Relaxed structures from a DFT study of a Si dangling bond (backed by two Si and one Ge, a model of the Pb1 centre) near the interface of SiO2 on Si0.75Ge0.25(001) strained to Si

They can include metastable forms and reference structures, such as a clean host or a free molecule. Learned potentials proposed many of the starting structures, and made any amorphous part.

A periodic cell (Ge20H5O69Si113, net moment 1 μB), relaxed in HSE06:
207
Lattice="10.8886 0 0 0 10.8886 0 0.5327 0.1803 30.2467" pbc="T T T"
O 2.826 8.191 0.179
O 8.327 2.712 0.275
Si 4.417 4.119 0.644
Si 1.67 7.094 0.613
Si 1.293 1.27 0.721
Si 3.945 9.313 0.65
Si 7.254 1.563 0.776
Si 7.468 7.379 0.786
Si 9.159 9.107 0.764
Si 9.445 3.778 0.855
Si 2.83 5.417 1.86
Si 2.827 0.029 1.986
Si 8.328 5.522 1.988
Si 0.105 8.197 1.978
Si 5.591 8.201 1.958
Si 5.684 2.765 2.061
Si 8.298 10.849 2.106
Si 0.056 2.602 2.182
Si 4.215 1.402 3.331
Si 1.511 4.068 3.32
Si 4.212 6.777 3.271
Si 7.001 4.147 3.405
Si 9.706 6.806 3.386
Si 1.474 9.546 3.356
Si 6.86 9.55 3.416
Si 9.618 1.279 3.525
Si 2.88 2.76 4.714
Si 2.877 8.171 4.661
Si 8.303 8.188 4.714
Si 8.315 2.757 4.782
Ge 0.149 5.407 4.762
Ge 5.537 5.445 4.751
Ge 0.126 10.819 4.846
Ge 5.511 10.911 4.792
Ge 1.54 6.833 6.133
Ge 6.948 6.841 6.148
Si 4.157 9.501 6.143
Ge 1.521 1.398 6.154
Ge 6.933 1.411 6.177
Si 4.191 4.079 6.16
Si 9.665 4.06 6.179
Si 9.61 9.477 6.195
Si 5.548 2.759 7.549
Si 2.872 5.447 7.543
Si 8.307 5.429 7.52
Si 5.544 8.196 7.528
Si 11.005 8.154 7.529
Si 2.846 10.873 7.531
Si 8.294 10.887 7.546
Si 11.013 2.729 7.558
Si 4.183 1.384 8.866
Si 9.634 1.374 8.914
Si 1.512 4.073 8.891
Si 6.95 4.084 8.895
Si 4.204 6.834 8.908
Si 9.652 6.793 8.875
Si 1.477 9.516 8.882
Si 6.917 9.537 8.891
Si 8.296 8.164 10.21
Si 2.879 2.741 10.262
Si 8.294 2.747 10.289
Ge 5.571 5.439 10.284
Ge 11.003 5.41 10.268
Si 2.847 8.204 10.27
Ge 5.523 10.913 10.263
Ge 10.994 10.864 10.287
Si 9.593 9.478 11.633
Ge 1.529 1.376 11.674
Ge 6.881 1.419 11.703
Si 4.209 4.07 11.683
Si 9.652 4.067 11.694
Ge 1.509 6.802 11.675
Ge 6.976 6.834 11.685
Si 4.158 9.574 11.674
Si 11.03 2.723 13.039
Si 10.935 8.127 13.005
Si 5.548 8.238 12.977
Si 8.219 10.82 12.974
Si 2.904 5.432 13.061
Si 8.332 5.433 13.082
Si 2.856 10.911 13.129
Si 5.515 2.785 13.155
Si 9.603 1.288 14.234
Si 1.421 9.451 14.321
Si 1.541 4.055 14.401
Si 4.264 6.89 14.351
Si 6.869 9.523 14.408
Si 6.964 4.137 14.475
Si 9.637 6.815 14.474
Si 4.162 1.428 14.565
Si 10.888 10.77 15.587
Si 8.356 2.655 15.668
Si 2.813 8.163 15.685
Ge 11.083 5.44 15.794
Ge 5.766 5.744 15.816
Si 8.251 8.21 15.784
Ge 5.574 10.914 15.88
Si 2.988 2.98 15.956
O 1.009 0.927 16.336
Si 10.015 3.672 16.926
Si 7.295 1.155 17.12
Si 4.211 4.602 17.065
Si 1.825 6.58 17.104
Si 3.972 9.604 17.085
Si 9.403 9.744 17.065
O 2.245 2.682 17.443
Si 0.738 2.067 17.459
Ge 6.943 7.156 17.495
O 3.037 5.613 17.629
O 8.364 10.9 17.615
H 3.038 10.529 17.783
O 5.062 4.005 18.318
O 6.789 1.995 18.421
O 1.114 7.227 18.414
O 9.979 8.942 18.374
Si 5.354 8.562 18.611
O 11.147 1.278 18.783
Si 6.349 3.403 19.076
O 7.624 4.422 19.099
Si 10.637 7.671 19.14
O 9.62 6.396 19.172
Si 8.047 5.984 19.356
O 5.946 9.856 19.45
O 4.768 7.544 19.762
Si 10.907 1.276 20.373
O 5.86 3.134 20.577
O 11.04 8.16 20.626
O 9.326 1.223 20.761
O 0.68 2.627 20.921
O 7.763 6.275 20.941
Si 5.643 10.428 20.939
O 0.688 10.8 20.949
O 4.659 0.815 20.979
O 3.273 2.999 21.221
Si 4.73 2.368 21.434
Si 4.585 7.69 21.368
Si 10.924 9.457 21.581
O 7.036 10.912 21.568
O 1.605 4.984 21.654
O 3.068 7.276 21.727
Si 8.589 0.263 21.849
Si 1.805 3.366 21.8
O 4.929 9.227 21.767
O 9.344 9.723 21.826
O 5.569 6.718 22.192
Si 7.049 6.115 22.393
Si 2.347 6.097 22.562
O 6.985 4.567 22.875
O 5.224 2.54 22.966
O 0.769 9.18 22.981
O 8.739 0.929 23.302
O 1.571 2.827 23.299
O 3.487 5.276 23.362
O 7.775 6.96 23.57
O 1.355 6.731 23.658
Si 6.204 3.503 23.822
H 2 3.249 24.048
Si 0.678 8.101 24.173
O 10.046 7.779 24.525
Si 8.086 1.208 24.741
O 7.208 2.561 24.661
O 5.33 4.339 24.897
Si 3.925 5.12 24.896
Si 8.605 7.234 24.932
O 7.174 10.817 25.177
O 1.401 8.686 25.473
O 2.74 4.22 25.551
O 4.066 6.566 25.582
O 9.315 1.455 25.758
O 8.745 5.837 25.754
O 7.943 8.376 25.881
O 5.433 8.832 25.976
H 2.864 10.633 26.144
Si 6.876 9.562 26.165
O 0.761 2.695 26.402
Si 4.54 7.662 26.673
Si 2.155 9.461 26.669
Si 10.155 2.247 26.878
Si 2.034 3.578 26.854
O 9.364 3.627 27.218
Si 8.98 5.206 27.226
O 3.235 8.398 27.288
O 3.127 2.64 27.578
O 5.309 4.158 27.666
O 6.918 10.186 27.666
O 1.622 4.785 27.831
O 5.393 6.84 27.787
O 1.078 9.96 27.772
O 10.189 6.039 27.939
O 5.367 1.455 27.998
O 10.346 1.194 28.101
O 7.609 5.385 28.054
Si 4.574 2.835 28.263
Si 6.03 5.455 28.342
Si 6.155 0.241 28.739
Si 0.581 5.539 28.803
Si 11.024 10.777 28.8
O 9.926 9.76 29.433
O 1.391 6.731 29.53
H 7.722 7.319 29.599
O 5.112 10.207 29.564
O 7.224 0.945 29.715
O 4.412 3.145 29.844
O 10.91 4.474 29.869
O 5.784 5.367 29.947
H 2.381 2.401 30.005
O 0.977 0.358 30.09

A periodic cell (Ge20H5O69Si113, charge -1), relaxed in HSE06:
207
Lattice="10.8886 0 0 0 10.8886 0 0.5327 0.1803 30.2467" pbc="T T T"
O 2.83 8.178 0.172
O 8.331 2.699 0.271
Si 4.421 4.111 0.639
Si 1.674 7.082 0.613
Si 3.949 9.3 0.648
Si 1.296 1.26 0.717
Si 7.256 1.552 0.775
Si 7.474 7.367 0.783
Si 9.165 9.096 0.761
Si 9.448 3.764 0.858
Si 2.835 5.405 1.858
Si 2.829 0.016 1.983
Si 8.333 5.51 1.988
Si 0.111 8.185 1.978
Si 5.596 8.189 1.955
Si 5.688 2.756 2.058
Si 8.301 10.837 2.103
Si 0.06 2.587 2.182
Si 4.219 1.39 3.328
Si 1.517 4.054 3.318
Si 4.218 6.765 3.27
Si 7.006 4.135 3.406
Si 9.712 6.794 3.387
Si 1.48 9.534 3.357
Si 6.865 9.538 3.414
Si 9.622 1.265 3.525
Si 2.885 2.748 4.714
Si 2.884 8.158 4.662
Si 8.309 8.176 4.715
Si 8.321 2.743 4.783
Ge 0.157 5.395 4.762
Ge 5.543 5.434 4.753
Ge 0.132 10.807 4.847
Ge 5.517 10.9 4.79
Ge 1.548 6.82 6.135
Si 4.164 9.488 6.144
Ge 1.527 1.386 6.156
Ge 6.939 1.398 6.179
Si 9.675 4.045 6.18
Si 4.197 4.065 6.162
Ge 6.955 6.829 6.151
Si 9.617 9.465 6.197
Si 5.555 2.746 7.55
Si 2.88 5.434 7.547
Si 8.318 5.415 7.518
Si 11.012 8.141 7.531
Si 5.552 8.184 7.532
Si 2.853 10.861 7.531
Si 8.301 10.875 7.55
Si 0.133 2.717 7.565
Si 4.191 1.37 8.867
Si 9.642 1.361 8.92
Si 1.522 4.062 8.9
Si 6.961 4.07 8.892
Si 4.213 6.821 8.912
Si 9.661 6.778 8.877
Si 1.485 9.503 8.884
Si 6.925 9.524 8.897
Si 8.306 8.148 10.213
Si 2.893 2.73 10.267
Si 8.3 2.736 10.294
Ge 5.588 5.427 10.284
Ge 11.01 5.4 10.277
Si 2.854 8.192 10.274
Ge 11.002 10.848 10.293
Ge 5.529 10.901 10.268
Si 9.602 9.456 11.639
Ge 1.537 1.367 11.673
Ge 6.886 1.407 11.709
Si 4.234 4.057 11.686
Si 9.655 4.056 11.701
Ge 1.52 6.794 11.684
Ge 6.987 6.82 11.695
Si 4.166 9.56 11.681
Si 11.035 2.707 13.036
Si 10.941 8.109 13.023
Si 5.557 8.223 12.987
Si 8.229 10.806 12.97
Si 2.921 5.414 13.052
Si 8.341 5.424 13.1
Si 2.863 10.903 13.13
Si 5.538 2.778 13.175
Si 9.586 1.291 14.227
Si 1.426 9.45 14.327
Si 1.541 4.059 14.379
Si 4.272 6.867 14.357
Si 6.882 9.514 14.412
Si 7.01 4.1 14.51
Si 9.669 6.779 14.503
Si 4.164 1.421 14.57
Si 10.889 10.789 15.577
Si 8.48 2.698 15.72
Si 2.806 8.14 15.678
Ge 11.046 5.32 15.819
Ge 5.775 5.71 15.825
Si 8.272 8.201 15.786
Si 2.957 2.972 15.944
Ge 5.592 10.919 15.88
O 0.979 0.986 16.296
Si 7.325 1.194 17.094
Si 4.184 4.587 17.059
Si 1.782 6.544 17.066
Si 3.974 9.593 17.062
Si 9.409 9.762 17.063
Si 9.89 3.788 17.245
Si 0.651 2.14 17.417
O 2.193 2.716 17.417
Ge 6.95 7.146 17.49
O 3.027 5.621 17.61
O 8.353 10.902 17.611
H 3.035 10.519 17.754
O 5 3.985 18.335
O 6.778 2.015 18.4
O 1.09 7.218 18.383
O 9.982 8.968 18.382
Si 5.346 8.548 18.594
O 11.162 1.246 18.742
Si 6.294 3.392 19.087
Si 10.637 7.687 19.133
O 7.508 4.458 19.214
O 9.598 6.444 19.227
Si 8.035 5.991 19.371
O 5.922 9.84 19.457
O 4.759 7.526 19.751
Si 10.883 1.271 20.315
O 5.794 3.062 20.576
O 11.08 8.18 20.612
O 9.3 1.197 20.717
O 0.621 2.628 20.9
Si 5.628 10.391 20.949
O 4.614 0.754 21.035
O 7.759 6.324 20.964
O 0.678 10.823 20.951
O 3.217 2.938 21.256
Si 4.575 7.655 21.353
Si 4.679 2.315 21.451
O 1.586 4.97 21.63
Si 10.931 9.469 21.566
O 7.022 10.889 21.572
O 3.051 7.258 21.714
Si 8.58 0.249 21.819
Si 1.745 3.348 21.786
O 4.942 9.177 21.784
O 9.345 9.713 21.819
O 5.53 6.66 22.187
Si 7.027 6.099 22.386
Si 2.322 6.081 22.539
O 6.98 4.541 22.854
O 5.191 2.52 22.979
O 0.766 9.19 22.978
O 8.731 0.927 23.274
O 1.474 2.846 23.297
O 3.451 5.256 23.355
O 1.327 6.719 23.633
O 7.714 6.937 23.598
Si 6.19 3.487 23.803
H 1.941 3.255 24.029
Si 0.654 8.091 24.146
O 10.014 7.774 24.48
O 7.194 2.547 24.649
Si 8.085 1.201 24.713
O 5.326 4.34 24.878
Si 3.917 5.113 24.878
Si 8.587 7.222 24.923
O 7.185 10.805 25.167
O 1.362 8.645 25.472
O 2.744 4.213 25.556
O 4.064 6.562 25.56
O 9.314 1.456 25.734
O 8.759 5.831 25.753
O 7.945 8.363 25.891
O 5.435 8.827 25.969
H 2.833 10.606 26.093
Si 6.88 9.555 26.157
O 0.761 2.685 26.399
Si 2.136 9.439 26.643
Si 4.537 7.654 26.653
Si 10.152 2.236 26.862
Si 2.035 3.567 26.851
O 9.363 3.616 27.213
Si 8.981 5.196 27.222
O 3.23 8.39 27.264
O 3.124 2.627 27.578
O 5.309 4.145 27.657
O 6.919 10.18 27.66
O 1.62 4.772 27.83
O 5.384 6.827 27.771
O 1.076 9.95 27.758
O 10.187 6.025 27.946
O 5.365 1.443 27.995
O 7.605 5.377 28.042
O 10.336 1.176 28.081
Si 4.574 2.824 28.258
Si 6.026 5.446 28.33
Si 6.157 0.231 28.735
Si 0.582 5.525 28.805
Si 11.024 10.768 28.787
O 9.933 9.75 29.43
O 1.393 6.719 29.529
H 7.731 7.306 29.596
O 5.116 10.194 29.56
O 7.225 0.938 29.71
O 4.418 3.136 29.839
O 10.915 4.459 29.871
O 5.782 5.36 29.935
H 2.392 2.397 30.012
O 0.984 0.361 30.067

A periodic cell (Ge40H11O138Si226, charge +1), relaxed in HSE06:
415
Lattice="10.8886 10.8886 0 -10.8886 10.8886 0 0.5327 0.1803 30.2467" pbc="T T T"
O -8.068 8.194 0.18
O 2.827 8.19 0.178
O -2.556 2.706 0.274
O -2.561 13.597 0.279
Si 1.671 7.094 0.612
Si -6.948 9.316 0.649
Si 3.948 9.311 0.644
Si -6.471 15.01 0.64
Si 4.42 15.005 0.642
Si 1.666 17.985 0.611
Si -9.598 12.156 0.721
Si 1.291 12.152 0.714
Si -3.426 7.372 0.782
Si -1.734 9.105 0.758
Si -3.635 12.45 0.779
Si 7.257 12.447 0.772
Si -3.423 18.261 0.786
Si -1.732 19.995 0.76
Si -1.439 3.774 0.851
Si -1.443 14.666 0.853
Si 2.831 5.418 1.862
Si 2.832 16.306 1.856
Si -2.563 5.516 1.985
Si -5.299 8.2 1.954
Si 0.1 8.198 1.975
Si 5.591 8.198 1.958
Si -8.064 10.916 1.991
Si 2.829 10.915 1.982
Si -2.564 16.405 1.992
Si 0.1 19.087 1.98
Si -2.588 10.846 2.107
Si 8.301 10.847 2.107
Si 5.684 13.646 2.058
Si -5.208 13.65 2.06
Si 0.063 2.605 2.184
Si 0.064 13.492 2.177
Si 1.514 4.066 3.321
Si -6.679 6.779 3.266
Si 4.211 6.778 3.27
Si 1.476 9.544 3.348
Si -6.677 12.29 3.33
Si 4.214 12.288 3.326
Si 1.517 14.954 3.314
Si -3.891 4.142 3.399
Si -1.185 6.804 3.38
Si -9.415 9.544 3.355
Si -4.028 9.547 3.412
Si 6.862 9.548 3.413
Si -3.892 15.031 3.404
Si -1.185 17.692 3.384
Si -1.266 12.171 3.519
Si 9.62 12.171 3.522
Si -8.014 8.167 4.665
Si -2.588 8.182 4.715
Si 2.873 8.168 4.664
Si -8.011 13.643 4.721
Si 2.88 13.644 4.715
Ge -5.351 16.335 4.747
Ge 5.538 16.335 4.743
Si -2.587 19.072 4.717
Si -2.578 2.754 4.782
Ge 0.145 5.407 4.757
Ge 0.129 10.819 4.837
Ge -5.376 10.91 4.786
Ge 5.512 10.912 4.785
Si -2.575 13.64 4.782
Ge 0.152 16.293 4.754
Ge 0.127 21.708 4.841
Ge -3.944 6.835 6.148
Ge 1.536 6.826 6.131
Si -6.729 9.5 6.137
Si 4.159 9.503 6.135
Ge -3.944 17.725 6.149
Ge 1.538 17.713 6.132
Si -1.228 4.061 6.175
Si -1.274 9.476 6.186
Ge -9.371 12.279 6.157
Ge -3.957 12.293 6.176
Ge 1.52 12.278 6.151
Ge 6.93 12.296 6.176
Si -1.219 14.946 6.17
Si -6.694 14.967 6.155
Si 4.196 14.967 6.151
Si -1.275 20.366 6.189
Si -2.588 5.424 7.527
Si 2.872 5.441 7.541
Si 0.113 8.15 7.527
Si -5.347 8.193 7.528
Si 5.54 8.198 7.525
Si -8.038 10.865 7.532
Si -2.593 10.878 7.543
Si 2.849 10.869 7.531
Si 8.295 10.884 7.543
Si -5.341 13.644 7.546
Si 5.547 13.648 7.547
Si -2.579 16.311 7.515
Si 2.875 16.328 7.542
Si 0.116 19.039 7.527
Si 0.119 2.729 7.554
Si 0.125 13.613 7.554
Si 1.512 4.066 8.885
Si -1.239 6.79 8.876
Si 4.199 6.836 8.9
Si -3.968 9.527 8.89
Si 1.481 9.505 8.877
Si 6.916 9.536 8.885
Si -6.703 12.268 8.864
Si -1.253 12.257 8.907
Si 4.184 12.273 8.864
Si 9.629 12.266 8.907
Si -3.935 14.967 8.888
Si 1.517 14.951 8.886
Si 6.941 14.966 8.904
Si -1.242 17.682 8.871
Si 4.2 17.719 8.907
Si 1.478 20.396 8.88
Si -2.596 8.153 10.22
Si -2.595 19.053 10.21
Ge 0.118 5.405 10.265
Si 2.844 8.197 10.275
Ge -5.36 10.908 10.262
Ge 0.106 10.854 10.279
Ge 5.527 10.917 10.261
Si -8.014 13.621 10.259
Si -2.595 13.626 10.285
Si 2.879 13.623 10.269
Si 8.292 13.633 10.297
Ge -5.315 16.33 10.27
Ge 0.117 16.294 10.256
Ge 5.558 16.326 10.299
Si 2.846 19.084 10.275
Ge 0.108 21.757 10.274
Si -1.285 9.466 11.635
Si 9.588 9.494 11.619
Si -1.229 4.06 11.693
Si 4.209 4.072 11.661
Ge -3.911 6.818 11.695
Ge 1.511 6.789 11.677
Ge 6.964 6.84 11.677
Si -6.727 9.566 11.67
Si 4.161 9.573 11.663
Ge 1.537 12.243 11.666
Ge -9.358 12.254 11.67
Ge -3.998 12.3 11.704
Ge 6.879 12.31 11.71
Si -1.24 14.957 11.678
Si 4.192 14.951 11.709
Ge 1.498 17.682 11.674
Si 0.151 2.715 13.039
Si 0.046 8.106 13.013
Si -5.347 8.222 12.978
Si 5.543 8.244 12.982
Si -2.667 10.801 12.98
Si 8.224 10.827 12.982
Si 0.132 13.592 13.013
Si 0.044 19.029 12.983
Si -2.55 5.416 13.089
Si 2.915 5.421 13.061
Si -8.03 10.9 13.124
Si 2.86 10.896 13.13
Si -5.381 13.671 13.132
Si -2.564 16.32 13.062
Si 2.874 16.322 13.094
Si 5.519 13.676 13.175
Si -1.247 12.144 14.233
Si 9.611 12.179 14.241
Si 1.437 9.424 14.315
Si 1.419 20.331 14.313
Si 1.565 4.04 14.398
Si 4.257 6.892 14.35
Si -4.014 9.498 14.409
Si 6.864 9.537 14.408
Si 1.506 14.887 14.435
Si -3.956 15.046 14.443
Si -1.292 17.745 14.434
Si 4.262 17.769 14.371
Si -1.241 6.785 14.487
Si -6.716 12.311 14.547
Si 6.98 15.014 14.497
Si 4.167 12.302 14.564
Si 0.023 10.726 15.598
Si 10.899 10.764 15.585
Si -2.593 13.522 15.61
Si 2.813 8.148 15.711
Si 8.38 13.532 15.694
Si 2.831 19.075 15.693
Ge 0.216 5.4 15.797
Ge -5.113 5.74 15.834
Ge 5.767 5.763 15.819
Si -2.642 8.181 15.79
Si 8.243 8.236 15.794
Ge 0.186 16.45 15.791
Ge -5.305 10.908 15.865
Ge 5.578 10.918 15.903
Si 3.024 2.966 15.951
Si 3.005 13.848 15.966
O 1.07 0.895 16.302
O 1.059 11.717 16.4
Si -0.719 14.463 16.522
Si -0.809 3.62 16.966
Si 4.23 4.6 17.069
Si 1.825 6.55 17.118
Si -6.91 9.632 17.103
Si 3.981 9.596 17.098
Si -1.482 9.711 17.055
Si 9.413 9.758 17.077
Si -3.586 12.011 17.127
Si 7.302 12.051 17.145
Si 4.214 15.485 17.072
Si 1.87 17.506 17.129
Si 0.811 2.014 17.447
O 2.32 2.625 17.446
Ge -3.96 7.168 17.513
Ge 6.956 7.16 17.501
Si 0.792 12.905 17.454
O 2.279 13.535 17.47
O 3.044 5.589 17.643
O -2.5 10.889 17.604
O 8.37 10.904 17.637
O 3.03 16.486 17.637
H 3.054 10.515 17.811
H -7.845 10.568 17.781
H -1.254 4.006 18.316
O -5.781 14.893 18.306
O 5.021 14.855 18.329
O 1.099 7.181 18.427
O -0.887 8.935 18.365
O -4.067 12.876 18.41
O 6.807 12.904 18.441
O 1.129 18.129 18.423
O -0.902 19.827 18.377
Si -5.539 8.578 18.629
Si 5.367 8.563 18.622
O 0.309 1.232 18.767
O 0.145 12.31 18.787
O -3.191 15.29 19.033
Si -4.491 14.294 19.061
Si 6.315 14.291 19.108
O -3.35 4.472 19.156
O -1.307 6.416 19.198
Si -0.257 7.659 19.15
O -1.24 17.271 19.151
Si -0.243 18.565 19.151
Si -2.814 16.859 19.343
Si -2.883 6.02 19.395
O 5.948 9.866 19.449
O -4.937 9.869 19.463
O 4.793 7.54 19.769
O -6.131 7.559 19.774
Si 0.069 1.269 20.362
Si -0.042 12.205 20.391
O 0.154 8.169 20.624
O -4.965 14.043 20.567
O 5.816 14.003 20.597
O 0.15 19.047 20.635
O -1.617 12.133 20.779
O 9.377 12.128 20.759
O 0.747 2.629 20.869
Si 5.667 10.428 20.95
Si -5.27 10.451 20.946
O 0.643 10.818 20.887
O -6.223 11.75 20.944
O -3.108 17.12 20.926
O -3.155 6.329 20.973
O -10.166 10.793 20.954
O 4.652 11.678 21.017
O 0.637 13.53 20.968
O 3.235 13.844 21.248
O -7.563 13.964 21.178
Si -6.334 7.717 21.381
Si 4.618 7.681 21.379
Si -6.126 13.298 21.412
O 7.066 10.947 21.534
Si 4.7 13.233 21.468
O 1.61 5.005 21.648
Si 0.018 9.476 21.561
O -3.884 10.906 21.611
Si 0.052 20.35 21.592
O 3.094 7.291 21.73
O 1.601 15.868 21.675
O 3.044 18.164 21.725
Si 1.847 3.39 21.767
O 4.996 9.208 21.784
O -6.028 9.267 21.756
O -1.564 9.73 21.803
O 9.363 9.742 21.826
Si 8.617 11.177 21.841
Si 1.783 14.251 21.84
Si -2.329 11.152 21.87
O 5.593 6.687 22.184
O -5.34 6.777 22.225
Si -3.868 6.149 22.424
Si -3.81 16.986 22.391
Si 2.351 6.119 22.56
Si 2.343 16.985 22.579
O -3.947 4.592 22.875
O -5.648 13.446 22.949
O -3.866 15.446 22.892
O 0.757 9.224 22.961
O 5.203 13.429 22.992
O 0.782 20.065 22.989
O 1.625 2.812 23.253
O -2.151 11.806 23.322
O 8.747 11.839 23.296
O 1.548 13.72 23.339
O 3.48 5.291 23.365
O 3.493 16.171 23.369
O -3.076 17.852 23.544
O 1.352 6.771 23.636
O -3.129 6.975 23.601
O 1.356 17.618 23.678
Si -4.673 14.394 23.83
Si 6.189 14.403 23.832
H 2.027 3.238 24.014
H 1.98 14.142 24.087
Si 0.674 8.14 24.156
Si 0.689 18.996 24.191
O -0.846 7.811 24.509
O -0.832 18.685 24.547
Si 8.085 12.109 24.735
O -3.69 13.44 24.675
O 7.214 13.467 24.651
Si -2.807 12.09 24.761
Si 3.925 5.127 24.897
Si -2.273 7.249 24.947
O -5.557 15.237 24.889
O 5.321 15.23 24.916
Si 3.918 16.013 24.909
Si -2.277 18.13 24.927
O -3.716 10.809 25.19
O 7.169 10.828 25.162
O 1.402 8.728 25.45
O 2.742 4.219 25.543
O 1.421 19.587 25.48
O 4.066 6.57 25.583
O 2.728 15.112 25.552
O 4.054 17.457 25.596
O -2.147 16.733 25.749
O -2.114 5.847 25.754
O -1.577 12.342 25.774
O 9.309 12.348 25.76
O -2.931 8.379 25.911
O 7.929 8.382 25.86
O -5.448 8.822 25.981
O 5.423 8.844 25.973
Si -4.01 9.557 26.181
Si 6.869 9.572 26.151
H -8.013 10.647 26.162
H 2.87 10.656 26.158
O 0.762 2.691 26.391
O 0.755 13.587 26.412
Si -6.348 7.662 26.685
Si 4.533 7.672 26.672
Si -8.721 9.473 26.682
Si 2.153 9.482 26.664
Si 2.033 3.576 26.845
Si -0.731 2.248 26.876
Si -0.739 13.141 26.89
Si 2.029 14.469 26.861
O -1.515 3.632 27.219
Si -1.9 5.211 27.227
O -1.533 14.522 27.218
Si -1.914 16.102 27.223
O -7.645 8.408 27.303
O 3.222 8.405 27.279
O -7.763 13.529 27.573
O 3.126 13.532 27.577
O -3.976 10.185 27.68
O 6.921 10.194 27.654
O 5.312 15.045 27.67
O -5.586 15.057 27.663
O 1.618 4.784 27.82
O -5.498 6.837 27.798
O 5.384 6.852 27.79
O 1.07 9.971 27.766
O 1.622 15.678 27.837
O 1.083 20.854 27.78
O -0.702 16.934 27.932
O -3.278 5.388 28.043
O -0.698 6.045 27.951
O 5.364 12.344 28.001
O -5.518 12.354 27.998
O -3.286 16.286 28.048
O -0.547 12.093 28.117
O 10.348 12.085 28.1
Si -6.317 13.732 28.258
Si 4.572 13.725 28.264
Si 6.035 16.342 28.343
Si -4.865 16.354 28.339
Si -4.74 11.136 28.743
Si 6.157 11.129 28.733
Si 0.586 5.537 28.802
Si 0.129 10.779 28.801
Si 11.021 10.779 28.802
Si 0.576 16.434 28.801
O -0.969 9.757 29.428
O 9.922 9.759 29.43
O 1.403 6.725 29.528
O 1.386 17.626 29.53
H -3.173 7.312 29.596
O -5.79 10.219 29.566
O 5.117 10.2 29.558
H -3.17 18.2 29.601
O -3.67 11.835 29.721
O 7.227 11.831 29.711
O -6.483 14.042 29.84
O 4.405 14.036 29.845
O 0.029 4.471 29.869
O 0.011 15.371 29.866
O -5.105 16.26 29.946
H 2.384 2.39 30
H 2.376 13.275 29.989
O 5.798 16.248 29.95
O -9.926 11.247 30.102
O 0.968 11.235 30.1
